Ti4SiBi2 (I4/mcm)

The starting structure is a guess, made by putting other elements into another crystal's structure, and relaxing or resizing it with learned potentials.

How was it computed?
The geometry is from r2SCAN (our DFT code, 500 eV cutoff) under symmetry constraints. Single-point runs followed with the hybrid HSE06 (our DFT code). Values from PBEsol (our DFT code) and the machine-learned potential MACE-MPA-0 follow a separate relaxation.

Computing times, on virtual CPUs of a shared Intel Xeon server
Method | k-points | One run
r2SCAN (our DFT code) | 7×7×7 | 89 s on 2 CPUs
r2SCAN (GPAW) | 7×7×7 | not given
PBEsol (our DFT code) | 7×7×7 | 2 min on 1 CPU
r2SCAN+SOC (our DFT code) | 7×7×7 | 1.7 min on 4 CPUs
HSE06 (our DFT code) | 7×7×7 | 86 s on 16 CPUs
HSEsol (our DFT code) | 7×7×7 | 92 s on 16 CPUs
MACE-MPA-0 | n/a | under 1 s on 1 CPU
One run is the wall time to compute the 14-atom cell from scratch, at fixed geometry with those k-points, plus any analysis of its bands, orbitals and charges, which differs between methods.

HSE06 tends to make a metal's bands too wide and its moments too large, so a GGA is often nearer to measurement. The density of states is a broadened average over interpolated bands, and can be 20% or more from the value at the Fermi level itself.

What does the calculation predict?
Property | r2SCAN | HSE06 | PBEsol | MACE-MPA-0
Formation energy (eV/atom) | −0.510 | n/a | −0.526 | −0.463
Volume per atom (Å³) | 19.41 | n/a | 18.83 | 19.49
Bulk modulus (GPa) | n/a | n/a | 94 | 96
Density of states within 0.4 eV of E_F (states/eV per atom) | 0.95 | 0.71 | 1.01 | n/a
Shear modulus (GPa) | n/a | n/a | 57 | 54
Debye temperature from elasticity (K) | n/a | n/a | 331 | 325
Highest phonon at Γ (cm⁻¹) | n/a | n/a | 472 | 438

It has no band gap in r2SCAN, and the states at the Fermi level are mainly Ti d. It has none in HSE06 or HSEsol either.

What is known of its stability?
At 0 K, PBEsol finds no imaginary vibration at the zone centre.

Where are the atoms?
The crystal is tetragonal, I4/mcm (No. 140), with a = 10.501 Å, c = 4.928 Å. Its sites are Si 4a (0, 0, 1/4); Ti 16k (0.0812, 0.1990, 0); Bi 8h (0.3584, 0.1416, 0).